Relaxed crystal structures

Nb5NiGe3 (P63/mcm), relaxed in r2SCAN:
{"group": "P6_3/mcm", "cell": {"a": 7.873, "c": 5.361}, "sites": [["Nb", "4d", "1/3", "2/3", 0], ["Nb", "6g", 0.2701, 0, 0.25], ["Ge", "6g", 0.6148, 0, 0.25], ["Ni", "2b", 0, 0, 0]]}

Nb5VGe5 (I222), relaxed in r2SCAN:
{"group": "I222", "cell": {"a": 17.031, "b": 8.016, "c": 5.19}, "sites": [["Nb", "8k", 0.1455, 0.1099, 0.2484], ["Nb", "8k", 0.4348, 0.2445, 0.2519], ["V", "4e", 0.3092, 0, 0], ["Nb", "4f", 0.3088, 0, 0.5], ["Ge", "8k", 0.2848, 0.2971, 0.2552], ["Ge", "8k", 0.0675, 0.4051, 0.2593], ["Ge", "2a", 0, 0, 0], ["Ge", "2c", 0, 0, 0.5]]}

Nb5GaGe3 (P63/mcm), relaxed in r2SCAN:
{"group": "P6_3/mcm", "cell": {"a": 7.955, "c": 5.397}, "sites": [["Nb", "4d", "1/3", "2/3", 0], ["Nb", "6g", 0.2771, 0, 0.25], ["Ge", "6g", 0.61, 0, 0.25], ["Ga", "2b", 0, 0, 0]]}

Nb5Ge3B (Pnma), relaxed in r2SCAN:
{"group": "Pnma", "cell": {"a": 6.571, "b": 12.935, "c": 6.65}, "sites": [["Nb", "4c", 0.2941, 0.25, 0.0102], ["Nb", "8d", 0.1291, 0.1304, 0.3111], ["Nb", "8d", -0.0332, 0.1068, 0.8435], ["B", "4c", 0.9211, 0.25, 0.1212], ["Ge", "4c", 0.1796, 0.25, 0.6293], ["Ge", "8d", 0.1948, 0.9651, 0.521]]}

Nb5Ge3B (I4/mcm), relaxed in r2SCAN:
{"group": "I4/mcm", "cell": {"a": 6.81, "c": 12.435}, "sites": [["Nb", "4c", 0, 0, 0], ["Nb", "16l", 0.1708, 0.6708, 0.1441], ["Ge", "4a", 0, 0, 0.25], ["Ge", "8h", 0.3694, 0.8694, 0], ["B", "4b", 0, 0.5, 0.25]]}
